Relaxed surfaces of CeSeH (I41md)

Miller indices refer to the conventional cell with roughly a = 4.0 Å, c = 14.2 Å. A slab's termination, or an adsorbate's site, needn't be the most stable one. Unless it was free, the lattice is the bulk crystal's, which may come from another functional.

A (112) slab (16 Ce, 16 H and 16 Se atoms, net moment 16 μB), relaxed in r2SCAN with the first 16 atoms held:
48
Lattice="9.4947 0 0 -2.5717 9.1398 0 0 0 26.1908" pbc="T T F"
Ce 4.746 1.8 11.319
Ce 0.864 2.943 11.318
Ce -1.287 6.37 11.319
Ce 4.326 7.512 11.318
H 0.443 1.463 13.096
H 6.057 2.605 13.095
H 3.904 6.033 13.096
H 0.024 7.175 13.095
Se 3.026 3.101 13.533
Se -0.862 4.249 13.529
Se 6.488 7.671 13.533
Se 2.6 8.819 13.529
Ce 2.149 0.169 13.971
Ce 7.761 1.311 13.972
Ce 5.61 4.739 13.971
Ce 1.728 5.881 13.972
H 2.076 0.033 7.885
H 5.538 4.603 7.885
Se 0.688 2.773 8.286
Se 4.15 7.343 8.286
Se 4.929 1.86 8.352
Se -1.104 6.43 8.352
Ce 7.368 3.634 8.74
Ce 3.487 4.398 8.679
Ce 1.334 8.204 8.74
Ce 6.948 8.968 8.679
H 3.031 3.084 10.482
H -0.88 4.253 10.542
H 6.492 7.654 10.482
H 2.581 8.823 10.542
Se 2.142 0.175 10.931
Se 7.775 1.292 10.893
Se 5.603 4.745 10.931
Se 1.742 5.862 10.893
H 3.489 0.988 15.602
H 6.951 5.558 15.602
H 1.311 4.424 15.911
H 4.772 8.994 15.911
Se 6.087 2.663 16.188
Se 0.054 7.233 16.188
Se 0.424 1.468 16.304
Se 3.886 6.038 16.304
Ce 3.073 2.981 16.498
Ce -0.917 4.349 16.498
Ce 6.535 7.551 16.498
Ce 2.544 8.919 16.498
H 3.862 1.222 17.788
H 7.323 5.792 17.788

A (110) slab (16 Ce, 16 H and 16 Se atoms, net moment 8 μB), relaxed in r2SCAN:
48
Lattice="7.5684 0 0 3.2263 10.6117 0 0 0 25.614" pbc="T T F"
Se 4.374 4.966 7.798
Se 9.772 10.272 7.798
H 4.397 1.641 7.893
H 2.225 6.947 7.893
Ce 6.322 2.628 7.96
Ce 4.151 7.934 7.96
H 7.067 4.436 9.147
H 4.896 9.742 9.147
Se 1.579 2.199 9.182
Ce 1.684 5.254 9.234
Se 6.976 7.505 9.182
Ce 7.082 10.56 9.234
Ce 0.025 0.038 10.642
Ce 5.422 5.344 10.642
Se 5.393 2.22 10.683
H 3.27 4.449 10.675
Se 3.221 7.526 10.683
H 8.667 9.755 10.675
H 8.104 1.798 12.113
Ce 2.671 2.663 12.057
Se 8.112 4.88 12.087
H 5.933 7.103 12.113
Ce 8.068 7.969 12.057
Se 5.941 10.186 12.087
H 4.32 1.798 13.501
Se 4.327 4.88 13.527
H 9.717 7.103 13.501
Se 9.725 10.186 13.527
Ce 6.455 2.663 13.557
Ce 4.284 7.969 13.557
Se 1.608 2.22 14.931
H 7.054 4.449 14.939
Se 7.006 7.526 14.931
H 4.883 9.755 14.939
Ce 3.809 0.038 14.972
Ce 1.638 5.344 14.972
Se 5.363 2.199 16.432
Ce 5.468 5.254 16.38
Se 3.192 7.505 16.432
Ce 3.297 10.56 16.38
H 3.283 4.436 16.467
H 8.68 9.742 16.467
H 0.612 1.641 17.721
Ce 2.538 2.628 17.653
H 6.01 6.947 17.721
Ce 7.935 7.934 17.653
Se 8.159 4.966 17.816
Se 5.988 10.272 17.816

A (112) slab (16 Ce, 16 H and 16 Se atoms, net moment 16 μB), relaxed in r2SCAN with the first 24 atoms held:
48
Lattice="9.4947 0 0 -2.5717 9.1398 0 0 0 24.4156" pbc="T T F"
H 3.459 0.975 10.444
H 1.308 4.401 10.443
H 6.92 5.545 10.444
H 4.77 8.971 10.443
Se 0.424 1.477 10.877
Se 6.043 2.615 10.881
Se 3.886 6.047 10.877
Se 0.01 7.185 10.881
Ce 3.016 3.111 11.32
Ce -0.867 4.254 11.319
Ce 6.477 7.681 11.32
Ce 2.595 8.824 11.319
H 8.207 2.774 13.096
H 4.326 3.916 13.096
H 2.173 7.344 13.096
H -1.707 8.486 13.096
Se 3.441 0.99 13.53
Se 1.295 4.412 13.534
Se 6.902 5.56 13.53
Se 4.757 8.982 13.534
Ce 0.418 1.48 13.971
Ce 6.031 2.622 13.973
Ce 3.879 6.05 13.971
Ce -0.003 7.192 13.973
H 0.378 1.276 7.906
H 6.218 2.717 7.906
H 3.84 5.846 7.906
H 0.185 7.287 7.906
Se 3.092 3.162 8.421
Se -0.893 4.163 8.419
Se 6.553 7.732 8.421
Se 2.569 8.733 8.419
Ce 2.212 0.198 8.657
Ce 7.752 1.245 8.658
Ce 5.674 4.768 8.657
Ce 1.719 5.815 8.658
H 5.625 1.177 15.768
H 1.708 2.266 15.838
H -0.408 5.747 15.768
H 5.169 6.836 15.838
Se 8.203 2.779 16.323
Se 4.308 3.913 16.339
Se 2.17 7.349 16.323
Se -1.725 8.483 16.339
Ce 3.487 0.969 16.422
Ce 1.285 4.426 16.423
Ce 6.948 5.539 16.422
Ce 4.746 8.996 16.423

A (001) slab (16 Ce, 16 H and 16 Se atoms, net moment 15.7 μB), relaxed in r2SCAN with the first 16 atoms held:
48
Lattice="8.1075 0 0 0 8.1075 0 0 0 28.443" pbc="T T F"
Ce 4.055 0 12.458
Ce 8.106 -0.001 12.459
Ce 0.001 4.054 12.458
Ce 4.053 4.053 12.459
H 2.027 0.001 13.647
H 2.027 4.052 13.648
H 6.081 4.054 13.647
H 6.081 8.106 13.648
Se 0.001 2.026 14.795
Se 4.054 2.027 14.803
Se 0 6.08 14.803
Se 4.055 6.08 14.795
Ce 6.081 0.001 15.961
Ce 2.028 4.055 15.961
Ce 6.081 4.052 15.96
Ce 2.027 8.106 15.96
Se 2.027 0 7.947
Se 6.081 4.053 7.947
Se 6.081 0 7.965
Se 2.027 4.053 7.965
Ce 0 2.026 8.932
Ce 4.054 2.026 8.932
Ce 0 6.08 8.932
Ce 4.054 6.08 8.932
H 0.004 0 10.193
H 4.05 -0.001 10.193
H 4.057 4.054 10.193
H 8.104 4.053 10.193
Se 2.028 2.025 11.342
Se 6.08 2.028 11.342
Se 2.026 6.082 11.342
Se 6.081 6.079 11.342
H 2.025 2.026 17.188
H 6.083 2.027 17.189
H 2.029 6.081 17.189
H 6.078 6.08 17.188
Se 4.053 0 18.348
Se 0 4.054 18.348
Se 0 0 18.373
Se 4.054 4.054 18.373
Ce 2.027 2.027 19.436
Ce 6.079 2.027 19.437
Ce 2.025 6.081 19.437
Ce 6.081 6.081 19.436
H 0 2.044 20.656
H 4.053 2.01 20.657
H 4.053 6.098 20.656
H 8.107 6.064 20.657

A (103) slab (16 Ce, 16 H and 16 Se atoms, net moment 16 μB), relaxed in r2SCAN with the first 18 atoms held:
48
Lattice="8.1075 0 0 2.0268 9.2759 0 0 0 27.0603" pbc="T T F"
Ce 2.027 7.986 11.602
Ce 6.081 7.987 11.604
Se 2.027 0.913 12.375
Se 6.081 0.92 12.369
Ce 2.026 4.013 12.368
Ce 6.082 4.013 12.368
H 4.054 3.116 13.148
H 8.107 3.114 13.147
Se 4.054 6.222 13.134
Se 8.108 6.216 13.14
H 2.026 8.417 13.912
H 6.082 8.417 13.914
Ce 4.054 1.368 14.663
Ce 8.108 1.369 14.665
Se 2.028 3.577 15.43
Se 6.081 3.571 15.436
Ce 2.028 6.671 15.429
Ce 6.08 6.67 15.429
H 2.049 3.095 7.797
H 6.059 3.095 7.797
Ce 2.096 5.302 8.685
Ce 6.011 5.304 8.687
Se 8.11 7.531 9.129
Se 4.052 7.576 9.204
Ce 2.022 1.374 9.385
Ce 6.085 1.365 9.368
H 4.057 0.46 9.952
H 8.104 0.463 9.96
Se 8.106 3.554 10.035
Se 4.056 3.52 10.09
H 2.039 5.753 10.848
H 6.069 5.755 10.849
H 4.054 5.744 16.086
H 8.108 5.744 16.087
Se 4.055 8.903 16.157
Se 8.109 8.903 16.156
H 4.055 1.804 16.906
H 8.109 1.805 16.907
Ce 4.055 4.089 17.736
Ce 8.108 4.09 17.736
Se 2.029 6.212 18.286
Se 6.083 6.212 18.286
Ce 4.054 0.188 18.514
Ce 8.108 0.189 18.515
Se 2.029 2.375 19.097
Se 6.082 2.374 19.099
H 4.053 8.769 19.244
H 8.107 8.769 19.243
